Relaxed structures: Fm-3m LiCl(100) on R-3m RbLaO2(10-14)

9 cells of LiCl(100) on 4 of RbLaO2(10-14), with [01-1] along [4-40-1]; the film is strained by +2.1% and −2.4% in the plane and +0.4% along its normal. The learned potential PET-MAD placed the film on the substrate, for up to three pairs of terminations. DFT then relaxed up to 6 Å on each side of the interface, with the rest of the substrate held and the rest of the film rigid, and the same atoms of each slab alone.

The interface (72 Cl, 28 La, 72 Li, 56 O and 28 Rb atoms), relaxed in r2SCAN+rVV10:
256
Lattice="7.4447 7.7844 0 -7.4447 7.7844 0 0 0 51.2" pbc="T T F"
Rb -3.719 4.903 6.776
Rb 0.004 4.903 6.776
Rb 3.726 4.903 6.776
Rb 0.004 12.687 6.776
O -5.585 7.276 6.978
O -1.862 7.276 6.978
O 1.86 7.276 6.978
O 5.582 7.276 6.978
La -0.002 0.943 7.094
La -3.724 8.727 7.094
La -0.002 8.727 7.094
La 3.721 8.727 7.094
O -1.861 2.611 7.276
O 1.861 2.611 7.276
O -1.861 10.395 7.276
O 1.861 10.395 7.276
O 0.003 1.218 9.418
O -3.72 9.002 9.418
O 0.003 9.002 9.418
O 3.725 9.002 9.418
La -1.864 2.841 9.644
La 1.858 2.841 9.644
La -1.864 10.625 9.644
La 1.858 10.625 9.644
Rb -5.58 6.656 9.712
Rb -1.858 6.656 9.712
Rb 1.865 6.656 9.712
Rb 5.587 6.656 9.712
O -3.722 4.396 9.923
O 0 4.396 9.923
O 3.723 4.396 9.923
O 0 12.181 9.923
O -1.861 2.97 12.135
O 1.861 2.97 12.135
O -1.861 10.754 12.135
O 1.861 10.754 12.135
Rb 0 0.664 12.373
La -3.722 4.557 12.373
La 0 4.557 12.373
La 3.722 4.557 12.373
Rb -3.722 8.449 12.373
Rb 0 8.449 12.373
Rb 3.722 8.449 12.373
La 0 12.341 12.373
O -5.583 6.144 12.611
O -1.861 6.144 12.611
O 1.861 6.144 12.611
O 5.583 6.143 12.611
O -3.722 4.75 14.823
O 0 4.75 14.823
O 3.722 4.75 14.823
O 0 12.534 14.823
Rb -1.861 2.445 15.061
Rb 1.861 2.444 15.061
La -5.583 6.337 15.061
La -1.861 6.337 15.061
La 1.861 6.337 15.061
La 5.583 6.337 15.061
Rb -1.861 10.229 15.061
Rb 1.861 10.229 15.061
O 0 0.139 15.299
O -3.722 7.923 15.299
O 0 7.923 15.299
O 3.722 7.923 15.299
O -5.583 6.53 17.511
O -1.861 6.53 17.511
O 1.861 6.53 17.511
O 5.583 6.53 17.511
La 0 0.332 17.749
Rb -3.722 4.224 17.749
Rb 0 4.224 17.749
Rb 3.722 4.224 17.749
La -3.722 8.117 17.749
La 0 8.117 17.749
La 3.722 8.117 17.749
Rb 0 12.009 17.749
O -5.583 9.703 17.987
O -1.861 9.703 17.987
O 1.861 9.703 17.987
O 5.583 9.703 17.987
O 0.003 0.527 20.202
O -3.724 8.311 20.203
O -0.003 8.285 20.224
O 3.727 8.286 20.224
Rb -5.581 5.992 20.382
Rb -1.872 6.008 20.431
Rb 5.602 6.007 20.429
La -1.859 2.072 20.46
La 1.861 2.098 20.453
La 1.861 9.836 20.479
La -1.864 9.854 20.46
Rb 1.863 6.049 20.551
O -0.003 3.735 20.744
O 0.005 11.441 20.723
O 3.719 11.443 20.724
O -3.718 11.518 20.743
O 1.863 2.338 22.796
O -1.809 2.288 22.861
O -1.908 10.072 22.863
O 1.863 10.057 22.913
La -3.74 3.919 23.061
La -0.041 3.895 23.078
La -3.682 11.678 23.077
La 0.015 11.704 23.06
O 1.861 13.159 23.058
O -1.898 5.37 23.184
Rb -7.395 7.756 23.236
Rb -3.771 7.758 23.247
O -1.824 13.155 23.174
Rb 3.812 7.847 23.402
Rb -0.085 7.853 23.413
O 1.863 5.368 23.598
Li 1.87 5.495 25.392
Cl -0.593 10.348 26.329
Cl 4.348 10.335 26.332
Cl 1.879 2.175 26.368
Cl 1.873 7.753 26.405
Cl -0.463 4.973 26.454
Cl 4.215 4.981 26.453
Li -2.953 5.068 26.534
Cl -2.951 7.6 26.49
Cl 6.714 7.597 26.491
Li 1.876 10.303 26.5
Li -0.736 12.85 26.545
Cl 1.884 12.884 26.483
Li -0.596 2.393 26.636
Li -3.088 10.184 26.633
Li -5.576 7.566 26.717
Li -0.55 7.391 26.784
Li 4.305 7.407 26.779
Li 1.88 2.501 28.959
Li -0.532 4.959 29.049
Li 4.285 4.963 29.045
Cl 1.878 10.239 29.042
Li -0.579 10.266 29.03
Li 4.336 10.267 29.027
Li 1.88 12.801 28.983
Cl -0.612 2.405 29.062
Cl -3.041 5.029 29.056
Cl 1.877 5.018 29.139
Li 1.877 7.548 29.078
Cl -5.565 7.603 29.104
Li -3.075 7.602 29.064
Cl -0.576 7.645 29.108
Cl 4.333 7.644 29.106
Li 6.831 7.601 29.071
Cl -3.075 10.193 29.061
Cl -0.645 12.815 29.057
Li -0.603 2.428 31.631
Cl 1.879 2.428 31.631
Li -3.085 5.023 31.631
Cl -0.603 5.023 31.631
Li 1.879 5.023 31.631
Cl 4.36 5.023 31.631
Li -5.566 7.618 31.631
Cl -3.085 7.618 31.631
Li -0.603 7.618 31.631
Cl 1.879 7.618 31.631
Li 4.36 7.618 31.631
Cl 6.842 7.618 31.631
Li -3.085 10.213 31.631
Cl -0.603 10.213 31.631
Li 1.878 10.213 31.631
Cl 4.36 10.213 31.631
Li -0.603 12.807 31.631
Cl 1.878 12.807 31.631
Cl -0.603 2.428 34.182
Li 1.879 2.428 34.182
Cl -3.085 5.023 34.182
Li -0.603 5.023 34.182
Cl 1.879 5.023 34.182
Li 4.36 5.023 34.182
Cl -5.566 7.618 34.182
Li -3.085 7.618 34.182
Cl -0.603 7.618 34.182
Li 1.879 7.618 34.182
Cl 4.36 7.618 34.182
Li 6.842 7.618 34.182
Cl -3.085 10.213 34.182
Li -0.603 10.213 34.182
Cl 1.878 10.213 34.182
Li 4.36 10.213 34.182
Cl -0.603 12.807 34.182
Li 1.878 12.807 34.182
Li -0.603 2.428 36.733
Cl 1.879 2.428 36.733
Li -3.085 5.023 36.733
Cl -0.603 5.023 36.733
Li 1.879 5.023 36.733
Cl 4.36 5.023 36.733
Li -5.566 7.618 36.733
Cl -3.085 7.618 36.733
Li -0.603 7.618 36.733
Cl 1.879 7.618 36.733
Li 4.36 7.618 36.733
Cl 6.842 7.618 36.733
Li -3.085 10.213 36.733
Cl -0.603 10.213 36.733
Li 1.878 10.213 36.733
Cl 4.36 10.213 36.733
Li -0.603 12.807 36.733
Cl 1.878 12.807 36.733
Cl -0.603 2.428 39.284
Li 1.879 2.428 39.284
Cl -3.085 5.023 39.284
Li -0.603 5.023 39.284
Cl 1.879 5.023 39.284
Li 4.36 5.023 39.284
Cl -5.566 7.618 39.284
Li -3.085 7.618 39.284
Cl -0.603 7.618 39.284
Li 1.879 7.618 39.284
Cl 4.36 7.618 39.284
Li 6.842 7.618 39.284
Cl -3.085 10.213 39.284
Li -0.603 10.213 39.284
Cl 1.878 10.213 39.284
Li 4.36 10.213 39.284
Cl -0.603 12.807 39.284
Li 1.878 12.807 39.284
Cl 1.878 2.426 41.808
Cl -0.603 5.021 41.808
Cl 4.36 5.021 41.808
Cl -3.085 7.615 41.808
Cl 1.878 7.615 41.808
Cl 6.841 7.615 41.808
Cl -0.603 10.21 41.808
Cl 4.36 10.21 41.808
Cl 1.878 12.805 41.808
Li -0.597 2.436 41.873
Li -3.078 5.031 41.873
Li 1.885 5.031 41.873
Li -5.56 7.626 41.873
Li -0.597 7.626 41.873
Li 4.366 7.626 41.873
Li -3.079 10.221 41.873
Li 1.885 10.221 41.873
Li -0.597 12.815 41.873
Li 1.88 2.433 44.24
Li -0.602 5.027 44.24
Li 4.361 5.027 44.24
Li -3.083 7.622 44.24
Li 1.88 7.622 44.24
Li 6.843 7.622 44.24
Li -0.602 10.217 44.24
Li 4.361 10.217 44.24
Li 1.88 12.812 44.24
Cl -0.602 2.427 44.419
Cl -3.083 5.021 44.419
Cl 1.88 5.021 44.419
Cl -5.565 7.616 44.419
Cl -0.602 7.616 44.419
Cl 4.361 7.616 44.419
Cl -3.083 10.211 44.419
Cl 1.88 10.211 44.419
Cl -0.602 12.806 44.419

The strained slab of Fm-3m LiCl(100) alone (72 Cl and 72 Li atoms), relaxed in r2SCAN+rVV10:
144
Lattice="7.4447 7.7844 0 -7.4447 7.7844 0 0 0 32" pbc="T T F"
Cl 1.879 2.436 7.041
Cl -0.603 5.026 7.039
Cl 4.361 5.026 7.041
Cl -3.086 7.618 7.038
Cl 1.877 7.625 7.039
Cl 6.842 7.62 7.04
Cl -0.602 10.216 7.042
Cl 4.36 10.214 7.04
Cl 1.879 12.816 7.039
Li -0.608 2.435 7.231
Li 1.88 5.035 7.228
Li -3.086 5.051 7.231
Li -5.568 7.617 7.23
Li -0.612 7.62 7.231
Li 4.365 7.635 7.232
Li -3.093 10.241 7.231
Li 1.878 10.209 7.231
Li -0.596 12.806 7.231
Li 1.877 2.435 9.569
Li -0.605 5.039 9.574
Li 4.361 5.034 9.575
Cl -5.566 7.624 9.649
Li -3.087 7.627 9.579
Li 1.879 7.617 9.571
Li 6.845 7.626 9.573
Li -0.603 10.222 9.57
Li 4.362 10.218 9.571
Cl -0.605 12.814 9.65
Li 1.879 12.808 9.58
Cl -0.602 2.434 9.65
Cl -3.086 5.029 9.651
Cl 1.879 5.029 9.651
Cl -0.602 7.624 9.651
Cl 4.362 7.623 9.651
Cl -3.083 10.219 9.65
Cl 1.878 10.218 9.651
Li -0.603 2.435 12.173
Cl 1.878 2.435 12.173
Li -3.085 5.03 12.173
Cl -0.603 5.03 12.173
Li 1.878 5.03 12.173
Cl 4.36 5.03 12.173
Li -5.566 7.625 12.173
Cl -3.085 7.625 12.173
Li -0.603 7.625 12.173
Cl 1.878 7.625 12.173
Li 4.36 7.625 12.173
Cl 6.841 7.625 12.173
Li -3.085 10.22 12.173
Cl -0.603 10.22 12.173
Li 1.878 10.22 12.173
Cl 4.36 10.22 12.173
Li -0.603 12.814 12.173
Cl 1.878 12.814 12.173
Cl -0.603 2.435 14.724
Li 1.878 2.435 14.724
Cl -3.085 5.03 14.724
Li -0.603 5.03 14.724
Cl 1.878 5.03 14.724
Li 4.36 5.03 14.724
Cl -5.566 7.625 14.724
Li -3.085 7.625 14.724
Cl -0.603 7.625 14.724
Li 1.878 7.625 14.724
Cl 4.36 7.625 14.724
Li 6.841 7.625 14.724
Cl -3.085 10.22 14.724
Li -0.603 10.22 14.724
Cl 1.878 10.22 14.724
Li 4.36 10.22 14.724
Cl -0.603 12.814 14.724
Li 1.878 12.814 14.724
Li -0.603 2.435 17.276
Cl 1.878 2.435 17.276
Li -3.085 5.03 17.276
Cl -0.603 5.03 17.276
Li 1.878 5.03 17.276
Cl 4.36 5.03 17.276
Li -5.566 7.625 17.276
Cl -3.085 7.625 17.276
Li -0.603 7.625 17.276
Cl 1.878 7.625 17.276
Li 4.36 7.625 17.276
Cl 6.841 7.625 17.276
Li -3.085 10.22 17.276
Cl -0.603 10.22 17.276
Li 1.878 10.22 17.276
Cl 4.36 10.22 17.276
Li -0.603 12.814 17.276
Cl 1.878 12.814 17.276
Cl -0.603 2.435 19.827
Li 1.878 2.435 19.827
Cl -3.085 5.03 19.827
Li -0.603 5.03 19.827
Cl 1.878 5.03 19.827
Li 4.36 5.03 19.827
Cl -5.566 7.625 19.827
Li -3.085 7.625 19.827
Cl -0.603 7.625 19.827
Li 1.878 7.625 19.827
Cl 4.36 7.625 19.827
Li 6.841 7.625 19.827
Cl -3.085 10.22 19.827
Li -0.603 10.22 19.827
Cl 1.878 10.22 19.827
Li 4.36 10.22 19.827
Cl -0.603 12.814 19.827
Li 1.878 12.814 19.827
Li -0.597 2.443 22.415
Cl 1.878 2.433 22.35
Li -3.079 5.038 22.415
Cl -0.604 5.027 22.35
Li 1.884 5.038 22.415
Cl 4.36 5.027 22.35
Li -5.56 7.633 22.415
Cl -3.085 7.622 22.35
Li -0.597 7.633 22.415
Cl 1.878 7.622 22.35
Li 4.366 7.633 22.415
Cl 6.841 7.622 22.35
Li -3.079 10.227 22.415
Cl -0.603 10.217 22.35
Li 1.884 10.227 22.415
Cl 4.36 10.217 22.35
Li -0.597 12.822 22.415
Cl 1.878 12.812 22.35
Li 1.879 2.439 24.782
Li -0.602 5.034 24.782
Li 4.361 5.034 24.782
Li -3.084 7.629 24.782
Li 1.879 7.629 24.782
Li 6.843 7.629 24.782
Li -0.602 10.224 24.782
Li 4.361 10.224 24.782
Li 1.879 12.819 24.782
Cl -0.602 2.433 24.962
Cl -3.084 5.028 24.962
Cl 1.879 5.028 24.962
Cl -5.565 7.623 24.962
Cl -0.602 7.623 24.962
Cl 4.361 7.623 24.962
Cl -3.084 10.218 24.962
Cl 1.879 10.218 24.962
Cl -0.602 12.813 24.962
